Relaxed surfaces of Ag3F2 (P63/mmc)

Miller indices refer to the conventional cell with roughly a = 3.0 Å, c = 18.1 Å. A slab's termination, or an adsorbate's site, needn't be the most stable one. Unless it was free, the lattice is the bulk crystal's, which may come from another functional.

A (10-10) slab (18 Ag and 12 F atoms), relaxed in r2SCAN+rVV10 with the first 14 atoms held:
30
Lattice="3.0056 0 0 0 18.1044 0 0 0 23.9442" pbc="T T F"
F 0 2.807 10.671
F 0 6.245 10.671
F 0 11.859 10.671
F 0 15.298 10.671
Ag 1.503 4.526 11.538
Ag 1.503 10.145 11.538
Ag 1.503 17.011 11.538
Ag 0 1.093 12.406
Ag 0 7.959 12.406
Ag 0 13.578 12.406
F 1.503 2.807 13.274
F 1.503 6.245 13.274
F 1.503 11.859 13.274
F 1.503 15.298 13.274
Ag 0 13.578 7.586
F 1.503 11.745 7.958
F 1.503 15.412 7.958
Ag 0 10.122 8.947
Ag 0 17.035 8.947
Ag 1.503 1.109 9.867
Ag 1.503 7.943 9.867
Ag 1.503 13.578 9.937
Ag 0 4.526 14.008
Ag 0 10.161 14.077
Ag 0 16.995 14.077
Ag 1.503 1.069 14.998
Ag 1.503 7.983 14.998
F 0 2.693 15.986
F 0 6.359 15.986
Ag 1.503 4.526 16.358

A (10-10) slab with H added as an adsorbate (36 Ag, 24 F and 1 H atoms), relaxed in r2SCAN+rVV10 with the first 44 atoms held:
61
Lattice="6.0113 0 0 0 18.1044 0 0 0 23.9442" pbc="T T F"
Ag 0 13.578 6.336
Ag 3.006 13.578 6.336
F 1.503 11.745 6.708
F 4.508 11.745 6.708
F 1.503 15.412 6.708
F 4.508 15.412 6.708
Ag 0 10.122 7.697
Ag 3.006 10.122 7.697
Ag 0 17.035 7.697
Ag 3.006 17.035 7.697
Ag 1.503 1.109 8.617
Ag 4.508 1.109 8.617
Ag 1.503 7.943 8.617
Ag 4.508 7.943 8.617
Ag 1.503 13.578 8.687
Ag 4.508 13.578 8.687
F 0 2.807 9.421
F 3.006 2.807 9.421
F 0 6.245 9.421
F 3.006 6.245 9.421
F 0 11.859 9.421
F 3.006 11.859 9.421
F 0 15.298 9.421
F 3.006 15.298 9.421
Ag 1.503 4.526 10.288
Ag 4.508 4.526 10.288
Ag 1.503 10.145 10.288
Ag 4.508 10.145 10.288
Ag 1.503 17.011 10.288
Ag 4.508 17.011 10.288
Ag 0 1.093 11.156
Ag 3.006 1.093 11.156
Ag 0 7.959 11.156
Ag 3.006 7.959 11.156
Ag 0 13.578 11.156
Ag 3.006 13.578 11.156
F 1.503 2.807 12.024
F 4.508 2.807 12.024
F 1.503 6.245 12.024
F 4.508 6.245 12.024
F 1.503 11.859 12.024
F 4.508 11.859 12.024
F 1.503 15.298 12.024
F 4.508 15.298 12.024
Ag 0.001 10.192 12.801
Ag 3.005 10.206 12.805
Ag 0 16.938 12.771
Ag 3.006 16.939 12.772
Ag 0 4.558 12.859
Ag 3.005 4.623 12.888
Ag 1.502 0.943 13.681
Ag 4.51 0.944 13.681
Ag 1.531 8.063 13.669
Ag 4.483 8.065 13.666
F 0.002 2.113 15.061
F 3.004 2.076 15.083
Ag 1.523 3.891 15.067
Ag 4.489 3.887 15.064
F 1.147 6.352 15.227
F 4.878 6.355 15.227
H 0 6.358 15.273

A (10-10) slab with H added as an adsorbate (36 Ag, 24 F and 1 H atoms), relaxed in r2SCAN+rVV10 with the first 44 atoms held:
61
Lattice="6.0113 0 0 0 18.1044 0 0 0 23.9442" pbc="T T F"
Ag 0 13.578 6.336
Ag 3.006 13.578 6.336
F 1.503 11.745 6.708
F 4.508 11.745 6.708
F 1.503 15.412 6.708
F 4.508 15.412 6.708
Ag 0 10.122 7.697
Ag 3.006 10.122 7.697
Ag 0 17.035 7.697
Ag 3.006 17.035 7.697
Ag 1.503 1.109 8.617
Ag 4.508 1.109 8.617
Ag 1.503 7.943 8.617
Ag 4.508 7.943 8.617
Ag 1.503 13.578 8.687
Ag 4.508 13.578 8.687
F 0 2.807 9.421
F 3.006 2.807 9.421
F 0 6.245 9.421
F 3.006 6.245 9.421
F 0 11.859 9.421
F 3.006 11.859 9.421
F 0 15.298 9.421
F 3.006 15.298 9.421
Ag 1.503 4.526 10.288
Ag 4.508 4.526 10.288
Ag 1.503 10.145 10.288
Ag 4.508 10.145 10.288
Ag 1.503 17.011 10.288
Ag 4.508 17.011 10.288
Ag 0 1.093 11.156
Ag 3.006 1.093 11.156
Ag 0 7.959 11.156
Ag 3.006 7.959 11.156
Ag 0 13.578 11.156
Ag 3.006 13.578 11.156
F 1.503 2.807 12.024
F 4.508 2.807 12.024
F 1.503 6.245 12.024
F 4.508 6.245 12.024
F 1.503 11.859 12.024
F 4.508 11.859 12.024
F 1.503 15.298 12.024
F 4.508 15.298 12.024
Ag 5.999 4.527 12.835
Ag 0.022 10.207 12.77
Ag 2.98 10.253 12.76
Ag 3.042 16.898 12.755
Ag 5.995 16.951 12.765
Ag 3.006 4.572 13.243
Ag 1.592 0.879 13.592
Ag 4.452 8.164 13.599
Ag 4.454 0.986 13.694
Ag 1.562 8.066 13.693
F 3.13 6.54 14.593
F 2.915 2.563 14.673
H 5.321 4.05 14.94
Ag 0.949 3.436 15.118
F 0.087 1.236 15.192
Ag 5.409 5.72 15.198
F 5.947 7.79 15.298

A (10-10) slab (36 Ag and 24 F atoms), relaxed in r2SCAN+rVV10 with the first 44 atoms held:
60
Lattice="6.0113 0 0 0 18.1044 0 0 0 23.9442" pbc="T T F"
Ag 0 13.578 6.336
Ag 3.006 13.578 6.336
F 1.503 11.745 6.708
F 4.508 11.745 6.708
F 1.503 15.412 6.708
F 4.508 15.412 6.708
Ag 0 10.122 7.697
Ag 3.006 10.122 7.697
Ag 0 17.035 7.697
Ag 3.006 17.035 7.697
Ag 1.503 1.109 8.617
Ag 4.508 1.109 8.617
Ag 1.503 7.943 8.617
Ag 4.508 7.943 8.617
Ag 1.503 13.578 8.687
Ag 4.508 13.578 8.687
F 0 2.807 9.421
F 3.006 2.807 9.421
F 0 6.245 9.421
F 3.006 6.245 9.421
F 0 11.859 9.421
F 3.006 11.859 9.421
F 0 15.298 9.421
F 3.006 15.298 9.421
Ag 1.503 4.526 10.288
Ag 4.508 4.526 10.288
Ag 1.503 10.145 10.288
Ag 4.508 10.145 10.288
Ag 1.503 17.011 10.288
Ag 4.508 17.011 10.288
Ag 0 1.093 11.156
Ag 3.006 1.093 11.156
Ag 0 7.959 11.156
Ag 3.006 7.959 11.156
Ag 0 13.578 11.156
Ag 3.006 13.578 11.156
F 1.503 2.807 12.024
F 4.508 2.807 12.024
F 1.503 6.245 12.024
F 4.508 6.245 12.024
F 1.503 11.859 12.024
F 4.508 11.859 12.024
F 1.503 15.298 12.024
F 4.508 15.298 12.024
Ag 0 4.526 12.753
Ag 3.006 4.527 12.753
Ag 2.987 10.158 12.822
Ag 5.993 10.158 12.823
Ag 0.02 16.998 12.823
Ag 3.026 16.997 12.823
Ag 1.546 1.062 13.733
Ag 4.55 1.062 13.734
Ag 1.46 7.987 13.734
Ag 4.466 7.987 13.733
F 0.118 2.699 14.744
F 3.125 2.704 14.747
F 2.888 6.343 14.744
F 5.895 6.346 14.744
Ag 1.501 4.521 15.103
Ag 4.51 4.525 15.103

A (10-10) slab (36 Ag and 24 F atoms), relaxed in HSE06+D4 with the first 44 atoms held:
60
Lattice="6.0113 0 0 0 18.1044 0 0 0 23.9442" pbc="T T F"
Ag 0 13.578 6.336
Ag 3.006 13.578 6.336
F 1.503 11.745 6.708
F 4.508 11.745 6.708
F 1.503 15.412 6.708
F 4.508 15.412 6.708
Ag 0 10.122 7.697
Ag 3.006 10.122 7.697
Ag 0 17.035 7.697
Ag 3.006 17.035 7.697
Ag 1.503 1.109 8.617
Ag 4.508 1.109 8.617
Ag 1.503 7.943 8.617
Ag 4.508 7.943 8.617
Ag 1.503 13.578 8.687
Ag 4.508 13.578 8.687
F 0 2.807 9.421
F 3.006 2.807 9.421
F 0 6.245 9.421
F 3.006 6.245 9.421
F 0 11.859 9.421
F 3.006 11.859 9.421
F 0 15.298 9.421
F 3.006 15.298 9.421
Ag 1.503 4.526 10.288
Ag 4.508 4.526 10.288
Ag 1.503 10.145 10.288
Ag 4.508 10.145 10.288
Ag 1.503 17.011 10.288
Ag 4.508 17.011 10.288
Ag 0 1.093 11.156
Ag 3.006 1.093 11.156
Ag 0 7.959 11.156
Ag 3.006 7.959 11.156
Ag 0 13.578 11.156
Ag 3.006 13.578 11.156
F 1.503 2.807 12.024
F 4.508 2.807 12.024
F 1.503 6.245 12.024
F 4.508 6.245 12.024
F 1.503 11.859 12.024
F 4.508 11.859 12.024
F 1.503 15.298 12.024
F 4.508 15.298 12.024
Ag 0 4.526 12.808
Ag 3.006 4.526 12.808
Ag 0 10.171 12.835
Ag 3.006 10.171 12.835
Ag 0 16.986 12.835
Ag 3.006 16.986 12.835
Ag 1.503 1.094 13.746
Ag 4.508 1.094 13.746
Ag 1.503 7.958 13.746
Ag 4.508 7.958 13.746
F 0 2.739 14.822
F 3.006 2.739 14.822
F 0 6.313 14.822
F 3.006 6.313 14.822
Ag 1.503 4.526 15.268
Ag 4.508 4.526 15.268

A (10-10) slab with H added as an adsorbate (36 Ag, 24 F and 1 H atoms), relaxed in HSE06+D4 with the first 44 atoms held:
61
Lattice="6.0113 0 0 0 18.1044 0 0 0 23.9442" pbc="T T F"
Ag 0 13.578 6.336
Ag 3.006 13.578 6.336
F 1.503 11.745 6.708
F 4.508 11.745 6.708
F 1.503 15.412 6.708
F 4.508 15.412 6.708
Ag 0 10.122 7.697
Ag 3.006 10.122 7.697
Ag 0 17.035 7.697
Ag 3.006 17.035 7.697
Ag 1.503 1.109 8.617
Ag 4.508 1.109 8.617
Ag 1.503 7.943 8.617
Ag 4.508 7.943 8.617
Ag 1.503 13.578 8.687
Ag 4.508 13.578 8.687
F 0 2.807 9.421
F 3.006 2.807 9.421
F 0 6.245 9.421
F 3.006 6.245 9.421
F 0 11.859 9.421
F 3.006 11.859 9.421
F 0 15.298 9.421
F 3.006 15.298 9.421
Ag 1.503 4.526 10.288
Ag 4.508 4.526 10.288
Ag 1.503 10.145 10.288
Ag 4.508 10.145 10.288
Ag 1.503 17.011 10.288
Ag 4.508 17.011 10.288
Ag 0 1.093 11.156
Ag 3.006 1.093 11.156
Ag 0 7.959 11.156
Ag 3.006 7.959 11.156
Ag 0 13.578 11.156
Ag 3.006 13.578 11.156
F 1.503 2.807 12.024
F 4.508 2.807 12.024
F 1.503 6.245 12.024
F 4.508 6.245 12.024
F 1.503 11.859 12.024
F 4.508 11.859 12.024
F 1.503 15.298 12.024
F 4.508 15.298 12.024
Ag 0 10.207 12.814
Ag 3.006 10.217 12.817
Ag 0 16.947 12.798
Ag 3.005 16.948 12.801
Ag 6.011 4.515 12.892
Ag 3.005 4.566 12.9
Ag 1.5 0.993 13.726
Ag 4.511 0.993 13.724
Ag 1.527 8.033 13.683
Ag 4.488 8.031 13.683
F 3.005 2.224 15.107
F 6.009 2.289 15.074
Ag 1.533 4.036 15.227
Ag 4.477 4.037 15.227
F 1.15 6.493 15.419
F 4.896 6.497 15.427
H 0.013 6.502 15.473
